Relaxed structures: InS

In InS, a fraction x of the S atoms was replaced by Se. Every composition used one cell of 16 atoms with 8 of these sites, and the atoms and the lattice relaxed.

InS (R-3m), relaxed in HSE06+D3 (VASP):
{"group": "R-3m", "cell": {"a": 3.881, "c": 24.901}, "sites": [["In", "6c", 0, 0, 0.0561], ["S", "6c", 0, 0, 0.2312]]}

InS (R-3m), relaxed in rev-vdW-DF2 (VASP):
{"group": "R-3m", "cell": {"a": 3.9, "c": 24.401}, "sites": [["In", "6c", 0, 0, 0.0575], ["S", "6c", 0, 0, 0.2272]]}

In8SeS7 (R3m), relaxed in rev-vdW-DF2 (VASP):
{"group": "R3m", "cell": {"a": 7.838, "c": 24.546}, "sites": [["In", "3a", 0, 0, 0.0566], ["In", "3a", 0, 0, 0.9423], ["In", "9b", 0.1674, 0.3349, 0.3912], ["In", "9b", 0.1685, 0.337, 0.277], ["S", "3a", 0, 0, 0.7734], ["S", "9b", 0.0005, 0.5002, 0.7718], ["S", "9b", 0.0009, 0.5005, 0.2283], ["Se", "3a", 0, 0, 0.2226]]}

In8SeS7 (R3m), relaxed in r2SCAN+D3(BJ) (VASP):
{"group": "R3m", "cell": {"a": 7.788, "c": 24.595}, "sites": [["In", "3a", 0, 0, 0.0571], ["In", "3a", 0, 0, 0.9436], ["In", "9b", 0.0014, 0.5007, 0.9426], ["In", "9b", 0.0037, 0.5018, 0.056], ["S", "3a", 0, 0, 0.2282], ["S", "9b", 0.1668, 0.3336, 0.5629], ["S", "9b", 0.167, 0.334, 0.1036], ["Se", "3a", 0, 0, 0.7759]]}

In8Se5S3 (Cm), relaxed in HSE06+D3 (VASP):
{"group": "Cm", "cell": {"a": 13.768, "b": 7.951, "c": 9.687, "beta": 118.63}, "sites": [["In", "2a", 0.054, 0.5, 0.162], ["In", "2a", 0.0567, 0, 0.1641], ["In", "2a", 0.4421, 0, 0.8342], ["In", "2a", 0.4434, 0.5, 0.836], ["In", "4b", 0.1956, 0.2495, 0.8342], ["In", "4b", 0.3044, 0.2474, 0.1623], ["S", "2a", 0.2333, 0, 0.7036], ["S", "2a", 0.2345, 0.5, 0.7063], ["S", "2a", 0.2654, 0, 0.2923], ["Se", "2a", 0.2712, 0.5, 0.3106], ["Se", "4b", 0.0225, 0.2502, 0.3136], ["Se", "4b", 0.4771, 0.25, 0.6853]]}

In8Se5S3 (Cm), relaxed in rev-vdW-DF2 (VASP):
{"group": "Cm", "cell": {"a": 13.846, "b": 8.001, "c": 9.557, "beta": 119.15}, "sites": [["In", "2a", 0.0547, 0.5, 0.1655], ["In", "2a", 0.0583, 0, 0.1689], ["In", "2a", 0.4405, 0, 0.8302], ["In", "2a", 0.4425, 0.5, 0.8329], ["In", "4b", 0.1943, 0.2493, 0.8298], ["In", "4b", 0.3058, 0.2472, 0.1661], ["S", "2a", 0.2294, 0, 0.6913], ["S", "2a", 0.2312, 0.5, 0.6952], ["S", "2a", 0.2693, 0, 0.3036], ["Se", "2a", 0.2743, 0.5, 0.3211], ["Se", "4b", 0.0264, 0.2504, 0.3257], ["Se", "4b", 0.4733, 0.25, 0.6741]]}

In8Se5S3 (Cm), relaxed in r2SCAN+D3(BJ) (VASP):
{"group": "Cm", "cell": {"a": 13.746, "b": 7.943, "c": 9.559, "beta": 118.91}, "sites": [["In", "2a", 0.0544, 0.5, 0.1643], ["In", "2a", 0.0577, 0, 0.167], ["In", "2a", 0.4411, 0, 0.8318], ["In", "2a", 0.4428, 0.5, 0.834], ["In", "4b", 0.1949, 0.2493, 0.8314], ["In", "4b", 0.3053, 0.2472, 0.1648], ["S", "2a", 0.2309, 0, 0.6959], ["S", "2a", 0.2325, 0.5, 0.6994], ["S", "2a", 0.2677, 0, 0.2994], ["Se", "2a", 0.2728, 0.5, 0.3164], ["Se", "4b", 0.0247, 0.2502, 0.3207], ["Se", "4b", 0.4751, 0.2499, 0.6791]]}

In8Se7S (R3m), relaxed in rev-vdW-DF2 (VASP):
{"group": "R3m", "cell": {"a": 8.081, "c": 25.211}, "sites": [["In", "3a", 0, 0, 0.0558], ["In", "3a", 0, 0, 0.9447], ["In", "9b", 0.0016, 0.5008, 0.055], ["In", "9b", 0.0044, 0.5022, 0.9437], ["S", "3a", 0, 0, 0.2318], ["Se", "3a", 0, 0, 0.7722], ["Se", "9b", 0.1668, 0.3335, 0.107], ["Se", "9b", 0.167, 0.334, 0.5596]]}

In8Se7S (R3m), relaxed in r2SCAN+D3(BJ) (VASP):
{"group": "R3m", "cell": {"a": 8.019, "c": 25.283}, "sites": [["In", "3a", 0, 0, 0.0551], ["In", "3a", 0, 0, 0.945], ["In", "9b", 0.0014, 0.5007, 0.0545], ["In", "9b", 0.0043, 0.5021, 0.9443], ["S", "3a", 0, 0, 0.2334], ["Se", "3a", 0, 0, 0.7707], ["Se", "9b", 0, 0.5, 0.7719], ["Se", "9b", 0.1669, 0.3337, 0.5612]]}

InSe (R-3m), relaxed in HSE06+D3 (VASP):
{"group": "R-3m", "cell": {"a": 4.036, "c": 25.777}, "sites": [["In", "6c", 0, 0, 0.0541], ["Se", "6c", 0, 0, 0.231]]}

InSe (R-3m), relaxed in rev-vdW-DF2 (VASP):
{"group": "R-3m", "cell": {"a": 4.062, "c": 25.283}, "sites": [["In", "6c", 0, 0, 0.0555], ["Se", "6c", 0, 0, 0.227]]}

InSe (R-3m), relaxed in r2SCAN+D3(BJ) (VASP):
{"group": "R-3m", "cell": {"a": 4.029, "c": 25.364}, "sites": [["In", "6c", 0, 0, 0.0549], ["Se", "6c", 0, 0, 0.2287]]}
